Relaxed crystal structures

BiSbSeS2 (R3m), relaxed in r2SCAN+rVV10:
{"group": "R3m", "cell": {"a": 4.002, "c": 28.385}, "sites": [["Bi", "3a", 0, 0, 0.4045], ["Sb", "3a", 0, 0, 0.6004], ["Se", "3a", 0, 0, 0.0007], ["S", "3a", 0, 0, 0.7888], ["S", "3a", 0, 0, 0.2193]]}

BiSbTeSe2 (P21/m), relaxed in r2SCAN+rVV10:
{"group": "P2_1/m", "cell": {"a": 7.245, "b": 4.174, "c": 10.227, "beta": 103.41}, "sites": [["Te", "2e", 0.2444, 0.25, 0.0036], ["Bi", "2e", 0.644, 0.25, 0.1975], ["Sb", "2e", 0.8362, 0.25, 0.7733], ["Se", "2e", 0.0482, 0.25, 0.3658], ["Se", "2e", 0.4741, 0.25, 0.6389]]}

Bi3SbTe2Se4 (R3m), relaxed in r2SCAN+rVV10:
{"group": "R3m", "cell": {"a": 4.207, "c": 59.52}, "sites": [["Te", "3a", 0, 0, 0], ["Bi", "3a", 0, 0, 0.2975], ["Bi", "3a", 0, 0, 0.7025], ["Se", "3a", 0, 0, 0.3946], ["Se", "3a", 0, 0, 0.6054], ["Te", "3a", 0, 0, 0.4981], ["Bi", "3a", 0, 0, 0.2008], ["Sb", "3a", 0, 0, 0.7975], ["Se", "3a", 0, 0, 0.1067], ["Se", "3a", 0, 0, 0.8931]]}

BiSbSe2S (P3m1), relaxed in r2SCAN+D4:
{"group": "P3m1", "cell": {"a": 4.04, "c": 9.82}, "sites": [["Se", "1a", 0, 0, 0], ["Bi", "1b", "1/3", "2/3", 0.2033], ["Se", "1c", "2/3", "1/3", 0.3669], ["Sb", "1c", "2/3", "1/3", 0.8093], ["S", "1b", "1/3", "2/3", 0.6735]]}

BiSbSeS2 (P3m1), relaxed in r2SCAN+D4:
{"group": "P3m1", "cell": {"a": 3.993, "c": 9.674}, "sites": [["S", "1a", 0, 0, 0], ["Bi", "1b", "1/3", "2/3", 0.1944], ["Se", "1c", "2/3", "1/3", 0.3628], ["Sb", "1c", "2/3", "1/3", 0.8177], ["S", "1b", "1/3", "2/3", 0.6768]]}

BiSbSe2S (P3m1), relaxed in r2SCAN+rVV10:
{"group": "P3m1", "cell": {"a": 4.036, "c": 9.777}, "sites": [["Se", "1a", 0, 0, 0], ["Bi", "1b", "1/3", "2/3", 0.2041], ["Se", "1c", "2/3", "1/3", 0.3688], ["Sb", "1c", "2/3", "1/3", 0.8085], ["S", "1b", "1/3", "2/3", 0.6716]]}

BiSbSe2S (Pnma), relaxed in r2SCAN+rVV10:
{"group": "Pnma", "cell": {"a": 11.908, "b": 4.02, "c": 11.392}, "sites": [["Bi", "4c", 0.5094, 0.25, 0.1721], ["Sb", "4c", 0.6441, 0.75, 0.4637], ["Se", "4c", 0.6261, 0.75, 0.0578], ["Se", "4c", 0.7087, 0.25, 0.3107], ["S", "4c", 0.4552, 0.75, 0.3762]]}

BiSbSe2S (R3m), relaxed in r2SCAN+rVV10:
{"group": "R3m", "cell": {"a": 4.041, "c": 28.754}, "sites": [["Bi", "3a", 0, 0, 0.3979], ["Sb", "3a", 0, 0, 0.6066], ["S", "3a", 0, 0, 0.0006], ["Se", "3a", 0, 0, 0.7873], ["Se", "3a", 0, 0, 0.22]]}
